Relaxed structures from a DFT study of the aqueous cleavage of the Ge-Si bond of Ge(GeH3)2(OH)-SiH3 (a cluster model of SiGe) by HF; 3 further explicit waters

They can include metastable forms and fragments. Learned potentials proposed many of the starting structures.

The reactants' complex (1 F, 3 Ge, 17 H, 4 O and 1 Si atoms, singlet), relaxed in B3LYP-D4 in a continuum of water:
26
pbc="F F F"
O 0.3 1.221 -0.751
Ge 0.121 0.883 1.089
Ge 0.33 -1.536 1.409
Ge -2.114 1.713 1.635
Si 1.932 2.161 2.001
F 2.193 0.386 -1.891
O 1.551 -2.224 -2.192
O -1.877 0.35 -2.006
O -1.191 -2.266 -2.319
H 1.827 -1.284 -2.091
H 0.23 -1.846 2.916
H 1.687 -2.045 0.885
H -0.805 -2.271 0.671
H -2.374 1.527 3.142
H -2.234 3.208 1.279
H -3.17 0.919 0.841
H 1.955 1.979 3.475
H 1.75 3.601 1.685
H 3.221 1.695 1.429
H -1.682 -0.618 -2.118
H 1.796 -2.639 -1.351
H -0.516 0.919 -1.25
H 1.335 0.772 -1.361
H -1.475 -2.732 -1.517
H -0.202 -2.265 -2.266
H -2.587 0.39 -1.345

The products' complex (1 F, 3 Ge, 17 H, 4 O and 1 Si atoms, singlet), relaxed in B3LYP-D4 in a continuum of water:
26
pbc="F F F"
O -1.034 0.156 1.937
Ge -1.279 1.297 0.549
Ge 0.523 2.944 0.695
Ge -1.959 0.072 -1.462
Si 2.131 0.503 -2.295
F -2.78 2.186 1.079
O 0.527 -2.972 0.479
O -1.988 -2.334 1.37
O 1.552 -0.814 1.855
H 0.661 -0.397 1.948
H 0.359 3.975 -0.433
H 0.449 3.635 2.068
H 1.865 2.207 0.545
H -0.842 -0.92 -1.828
H -3.262 -0.689 -1.16
H -2.176 1.071 -2.61
H 0.989 1.449 -2.278
H 3.403 1.265 -2.343
H 2.033 -0.369 -3.491
H 0.996 -2.242 0.955
H 0.892 -3.791 0.848
H -2.595 -2.303 0.615
H -1.128 -2.655 0.998
H -1.471 -0.721 1.77
H 2.033 -0.223 1.255
H 2.099 -0.33 -1.069
